Relaxed point defects in LaAuSb2 (P4/nmm)

Each is one defect in a periodic cell, named by the atoms that it adds and removes. Nearby atoms may have rearranged, and its site needn't be the most stable one. Unless it was free, the lattice is the bulk crystal's, which may come from another functional.

One Sb vacancy (Au12La12Sb23), relaxed in r2SCAN:
47
Lattice="-4.4543 8.9086 0 0 -4.4543 -10.6885 -13.3628 -8.9086 -21.3771" pbc="T T T"
Sb -14.497 -9.975 -30.382
La -16.72 -3.346 -29.336
Sb -12.263 -10.045 -26.676
Sb -14.491 -7.794 -26.699
Sb -14.495 -3.355 -26.672
La -9.985 -10.013 -24.057
La -14.428 -5.612 -24.046
Sb -12.232 -7.859 -23.133
Sb -12.285 -3.358 -23.065
Au -14.733 -3.328 -21.62
Au -16.714 -1.358 -21.605
Au -9.996 -7.696 -21.348
Au -12.162 -5.623 -21.334
Au -10.025 -3.343 -21.312
Au -12.157 -1.105 -21.332
Sb -14.507 -1.116 -19.727
Sb -10.03 -5.554 -19.443
Sb -10.018 -1.129 -19.447
La -12.278 -3.33 -18.632
La -7.765 -3.348 -18.643
La -12.25 1.115 -18.638
Sb -7.781 -5.563 -16.015
Sb -5.563 -3.354 -16.015
Sb -10.012 -3.334 -16.01
Sb -12.254 -1.115 -16.013
Sb -7.797 -1.106 -16.021
Sb -10.016 1.115 -16.018
La -5.561 -5.575 -13.386
La -10.025 -1.109 -13.391
La -5.605 -1.128 -13.369
Sb -7.794 -3.343 -12.492
Sb -3.357 -3.276 -12.436
Sb -7.758 1.126 -12.371
Au -3.327 -0.863 -10.916
Au -5.305 1.106 -10.934
Au -5.598 -3.442 -10.655
Au -1.109 -3.338 -10.662
Au -7.891 -1.13 -10.643
Au -7.883 3.393 -10.645
Sb -5.539 -1.107 -9.044
Sb -5.543 3.298 -9.009
La -3.341 1.118 -8.007
La -7.778 5.578 -7.97
Sb -3.342 -1.106 -5.341
Sb -3.336 3.349 -5.309
Sb -5.558 5.577 -5.299
La -1.166 -1.072 -2.671
